Relaxed point defects in ZnBeSe2 (I-42d)

Each is one defect in a periodic cell, named by the atoms that it adds and removes. Nearby atoms may have rearranged, and its site needn't be the most stable one. Unless it was free, the lattice is the bulk crystal's, which may come from another functional.

Se in place of one Zn atom (Be32Se65Zn31, charge +2), relaxed in r2SCAN:
128
Lattice="0 -10.8683 -10.7114 -10.8683 0 -10.7114 10.8683 0 -10.7114" pbc="T T T"
Se -1.356 -9.682 -28.111
Zn 2.715 -8.157 -26.768
Se -4.238 -9.5 -25.441
Se 1.185 -9.505 -25.435
Se -1.186 -6.804 -25.443
Zn -2.707 -10.861 -24.107
Be -0.006 -8.157 -24.09
Be 5.424 -8.158 -24.087
Zn 2.715 -5.453 -24.102
Se -6.769 -9.329 -22.76
Se -1.363 -9.341 -22.756
Se 4.063 -9.343 -22.765
Se -4.062 -6.96 -22.761
Se 1.365 -6.972 -22.762
Se -1.366 -3.928 -22.772
Zn 5.408 -10.865 -21.426
Be -2.71 -8.151 -21.418
Be 2.716 -8.158 -21.414
Zn -0.001 -5.462 -21.431
Zn 5.434 -5.434 -21.39
Be 8.092 -8.108 -21.337
Be 2.777 -2.76 -21.333
Se -3.894 -9.517 -20.084
Se 1.532 -9.515 -20.086
Se 6.946 -9.519 -20.069
Se -6.956 -6.788 -20.075
Se -1.523 -6.794 -20.078
Se 3.906 -6.794 -20.08
Se -3.912 -4.081 -20.077
Se 1.536 -4.105 -20.083
Se -9.238 -9.383 -20.006
Se -1.629 -1.487 -20.005
Zn -5.412 -8.157 -18.754
Zn 0.013 -8.158 -18.752
Be 2.715 -10.859 -18.74
Be 8.106 -10.825 -18.693
Zn 5.422 -8.14 -18.729
Zn 10.804 -8.08 -18.68
Be -2.71 -5.445 -18.744
Be 2.732 -5.45 -18.723
Be 8.137 -5.418 -18.723
Zn 0.065 -2.788 -18.682
Zn 5.449 -2.727 -18.726
Be 2.763 -0.045 -18.69
Se -6.78 -9.67 -17.401
Se -1.35 -9.682 -17.411
Se 4.081 -9.679 -17.402
Se -9.503 -6.608 -17.385
Se -4.08 -6.616 -17.406
Se 1.359 -6.627 -17.401
Se 6.785 -6.619 -17.403
Se -1.364 -4.259 -17.386
Se -6.789 -4.249 -17.407
Se 4.085 -4.249 -17.404
Se -4.088 -1.197 -17.401
Se 1.357 -1.187 -17.398
Be 5.437 -10.849 -16.059
Zn -2.71 -8.151 -16.097
Zn 2.738 -8.135 -16.083
Zn 8.142 -8.138 -16.069
Be -5.436 -5.433 -16.058
Be 0.019 -5.439 -16.056
Be 5.434 -5.434 -16.058
Be 10.848 -5.429 -16.056
Zn -2.716 -2.713 -16.057
Zn 2.727 -2.731 -16.069
Zn 8.132 -2.733 -16.082
Be 5.431 -0.019 -16.059
Be 0 0 -16.044
Se -4.255 -9.491 -14.742
Se 1.191 -9.498 -14.743
Se -6.618 -6.8 -14.722
Se -1.195 -6.798 -14.724
Se 4.251 -6.795 -14.725
Se -9.674 -4.069 -14.722
Se -4.251 -4.07 -14.721
Se 1.186 -4.065 -14.73
Se 6.617 -4.073 -14.725
Se -6.616 -1.374 -14.74
Se -1.185 -1.364 -14.725
Se 4.238 -1.368 -14.731
Zn 2.791 -10.789 -13.468
Zn 8.075 -0.077 -13.469
Be 0.063 -8.103 -13.429
Be 5.456 -8.136 -13.395
Zn 8.141 -5.453 -13.422
Zn -2.714 -5.415 -13.391
Zn 2.73 -5.413 -13.42
Be 10.802 -2.762 -13.43
Be -5.424 -2.708 -13.376
Be 0.007 -2.711 -13.379
Be 5.414 -2.729 -13.396
Zn 2.709 -0.007 -13.396
Se -1.452 -9.273 -12.124
Se 1.368 -6.939 -12.061
Se -1.364 -3.896 -12.05
Se -9.419 -1.59 -12.116
Se -4.063 -1.525 -12.054
Se -4.066 -6.963 -12.05
Se -6.802 -3.901 -12.049
Se 4.065 -3.906 -12.048
Se 1.365 -1.527 -12.045
Se 6.771 -1.538 -12.047
Be 2.774 -8.08 -10.778
Be 8.096 -2.787 -10.777
Se 0.005 -10.867 -10.713
Zn 0.002 -5.406 -10.719
Zn 5.435 -5.435 -10.742
Be -2.716 -2.711 -10.703
Be 2.71 -2.717 -10.706
Zn -5.406 -0.003 -10.715
Zn 0 -0.001 -10.716
Se -1.536 -6.764 -9.371
Se -3.906 -4.074 -9.37
Se 1.524 -4.074 -9.366
Se -1.532 -1.353 -9.373
Se 3.895 -1.351 -9.373
Se -6.944 -1.349 -9.355
Be 2.711 -5.423 -8.033
Zn -0.011 -2.709 -8.04
Zn 5.413 -2.711 -8.044
Be -2.714 -0.007 -8.028
Se -1.358 -4.24 -6.69
Se -4.079 -1.188 -6.689
Se 1.352 -1.183 -6.7
Zn 2.71 -2.716 -5.385
Be 0 0.001 -5.369
Se -1.191 -1.367 -4.032

Se in place of one Be atom (Be31Se65Zn32, charge +2), relaxed in r2SCAN:
128
Lattice="0 -10.8683 -10.7114 -10.8683 0 -10.7114 10.8683 0 -10.7114" pbc="T T T"
Se -1.507 -9.497 -28.326
Se 0.001 -10.866 -26.795
Se -4.259 -9.5 -25.441
Se -1.183 -6.789 -25.437
Se 1.393 -9.329 -25.239
Zn -2.814 -10.791 -24.001
Be -0.048 -8.071 -24.016
Se -6.795 -9.333 -22.771
Se -4.07 -6.959 -22.762
Se -1.363 -3.902 -22.773
Se -1.359 -9.328 -22.738
Se 4.097 -9.321 -22.736
Se 1.376 -6.938 -22.741
Zn 0.004 -10.864 -21.401
Zn -5.43 -10.836 -21.428
Be -2.727 -8.133 -21.402
Be 2.717 -8.149 -21.396
Zn -0.026 -5.427 -21.431
Se -9.329 -9.509 -20.119
Se -3.9 -9.508 -20.08
Se 1.531 -9.509 -20.077
Se 6.947 -9.503 -20.103
Se -6.962 -6.78 -20.089
Se -1.529 -6.784 -20.078
Se 3.908 -6.783 -20.082
Se -3.902 -4.079 -20.09
Se 1.547 -4.095 -20.11
Se -1.537 -1.351 -20.119
Zn -0.089 -2.826 -18.87
Be -8.066 -10.798 -18.829
Zn -5.419 -8.127 -18.773
Be -2.71 -10.861 -18.734
Be 2.715 -10.867 -18.734
Zn 5.416 -8.153 -18.748
Zn -0.003 -8.149 -18.746
Be -2.733 -5.443 -18.748
Be 2.715 -5.446 -18.738
Se 1.508 -1.361 -17.61
Se -6.775 -9.672 -17.419
Se -1.352 -9.676 -17.406
Se 4.078 -9.677 -17.404
Se -9.504 -6.602 -17.406
Se -4.08 -6.621 -17.403
Se 1.355 -6.618 -17.406
Se 6.773 -6.605 -17.422
Se -1.36 -4.258 -17.404
Se 4.098 -4.256 -17.423
Se -6.784 -4.238 -17.403
Se -4.087 -1.187 -17.414
Be -5.413 -10.86 -16.069
Be 0.001 -10.863 -16.065
Zn -2.714 -8.154 -16.08
Zn -8.053 -8.068 -16.137
Zn 2.713 -8.149 -16.071
Be -5.433 -5.43 -16.068
Be 0.004 -5.45 -16.06
Be 5.436 -5.43 -16.051
Zn -2.81 -2.795 -16.135
Zn 8.076 -8.064 -16.006
Zn 2.794 -2.801 -16.003
Se -4.245 -9.504 -14.731
Se 1.188 -9.502 -14.732
Se -6.603 -6.772 -14.709
Se -1.186 -6.796 -14.733
Se 4.246 -6.792 -14.734
Se -9.68 -4.064 -14.734
Se -4.264 -4.088 -14.709
Se 1.186 -4.074 -14.722
Se 6.625 -4.067 -14.733
Se -6.621 -1.357 -14.73
Se 4.262 -1.361 -14.733
Se -1.39 -1.539 -14.525
Zn 2.715 -10.858 -13.406
Be -5.415 -8.15 -13.387
Be 0.004 -8.15 -13.394
Be 5.425 -8.131 -13.378
Zn -8.156 -5.409 -13.4
Zn -2.71 -5.45 -13.399
Zn 2.736 -5.438 -13.388
Zn 8.138 -5.423 -13.39
Be -5.451 -2.71 -13.386
Be 5.447 -2.728 -13.379
Be 0.051 -2.792 -13.301
Zn 2.818 -0.073 -13.288
Se -1.364 -9.334 -12.062
Se 1.366 -6.958 -12.061
Se -9.503 -1.526 -12.062
Se 6.799 -1.526 -12.061
Se -4.071 -6.958 -12.049
Se -6.796 -3.901 -12.049
Se -1.374 -3.922 -12.027
Se 4.076 -3.901 -12.05
Se -4.094 -1.539 -12.024
Se 1.363 -1.534 -12.026
Zn 0.001 -10.863 -10.758
Be -2.715 -8.154 -10.729
Be 2.734 -8.13 -10.73
Zn -5.433 -5.429 -10.718
Zn 0.029 -5.433 -10.716
Zn 5.437 -5.43 -10.72
Be -8.153 -2.708 -10.729
Be -2.714 -2.71 -10.684
Be 2.732 -2.727 -10.69
Be 8.137 -2.73 -10.731
Zn 5.433 -0.027 -10.719
Se -1.547 -6.765 -9.398
Se -3.906 -4.076 -9.372
Se 1.532 -4.074 -9.366
Se -6.945 -1.36 -9.389
Se -1.527 -1.351 -9.366
Se 3.905 -1.354 -9.366
Zn 0.088 -8.036 -8.16
Zn 5.427 -2.731 -8.058
Be 8.069 -0.061 -8.117
Be -2.714 -5.413 -8.026
Be 2.736 -5.414 -8.037
Zn -5.412 -2.707 -8.035
Zn 0.006 -2.708 -8.034
Se -1.352 -4.241 -6.696
Se -4.073 -1.183 -6.693
Se 1.356 -1.183 -6.694
Be -0.001 -5.411 -5.351
Zn -2.709 -2.711 -5.359
Zn 2.716 -2.706 -5.368
Be 5.416 -0.001 -5.356
Se -1.185 -1.358 -4.023
Be -0.002 -2.71 -2.683
Zn -2.711 -0.002 -2.697
